Relaxed structures: Pm-3m BaNbO3(110) on Im-3m V(110)

1 cell of BaNbO3(110) on 4 of V(110), with [001] along [1-10]; the film is strained by +3.1% and +3.1% in the plane and −2.1% along its normal. The learned potential PET-MAD placed the film on the substrate, for up to three pairs of terminations. DFT then relaxed up to 6 Å on each side of the interface, with the rest of the substrate held and the rest of the film rigid, and the same atoms of each slab alone.

The interface (4 Ba, 4 Nb, 12 O and 24 V atoms), relaxed in r2SCAN+rVV10:
44
Lattice="-3.4397 2.4322 0 -3.4397 -4.8645 0 0 0 35.84" pbc="T T F"
V -6.017 -1.228 6.644
V -3.437 -1.228 6.644
V -4.297 1.204 6.644
V -1.717 1.204 6.644
V -4.299 -2.441 8.609
V -5.159 -0.009 8.609
V -2.579 -0.009 8.609
V -3.439 2.423 8.609
V -2.581 -3.65 10.743
V -3.44 -1.218 10.743
V -0.861 -1.218 10.743
V -1.721 1.214 10.743
V -3.443 -4.856 12.801
V -4.295 -2.412 12.817
V -1.723 -2.423 12.848
V -2.586 0.002 12.817
V -5.139 -3.6 14.825
V -3.46 -1.218 14.917
V -0.858 -1.189 14.903
V -2.583 -3.624 14.959
V -6.831 -2.374 16.819
V -2.579 0.036 16.796
V -4.318 -2.39 17.044
V -1.732 -2.342 17.381
O -1.985 1.141 18.202
O -1.43 -1.883 19.33
Nb -3.123 -0.607 19.289
Ba -3.188 -4.311 19.769
O -4.013 -1.863 20.847
O -2.282 0.591 21.016
Ba -1.39 -1.796 22.276
O -3.087 -4.195 22.402
Nb -4.822 -2.995 22.365
O -3.949 -1.762 23.757
O -2.227 0.67 23.758
Ba -3.112 -4.226 25.165
O -1.37 -1.763 25.198
Nb -3.094 -0.552 25.177
O -4.007 -1.847 26.463
O -2.294 0.58 26.708
O -3.091 -4.194 27.948
Nb -4.704 -2.838 27.983
Ba -1.38 -1.78 28.076
O -3.914 -1.712 29.179

The strained slab of Pm-3m BaNbO3(110) alone (4 Ba, 4 Nb and 12 O atoms), relaxed in r2SCAN+rVV10:
20
Lattice="-3.4397 2.4322 0 -3.4397 -4.8645 0 0 0 24" pbc="T T F"
O -2.268 0.694 6.6
Ba -3.178 -4.239 7.707
O -1.444 -1.792 7.831
Nb -3.063 -0.425 7.806
O -4.088 -1.881 9.006
O -2.371 0.546 9.33
O -3.146 -4.198 10.547
Nb -4.874 -2.992 10.585
Ba -1.452 -1.8 10.621
O -4.005 -1.762 11.996
O -2.283 0.67 11.997
Ba -3.168 -4.226 13.404
O -1.427 -1.763 13.437
Nb -3.15 -0.552 13.416
O -4.063 -1.847 14.703
O -2.35 0.579 14.947
O -3.147 -4.195 16.187
Nb -4.76 -2.839 16.222
Ba -1.436 -1.781 16.316
O -3.97 -1.713 17.419
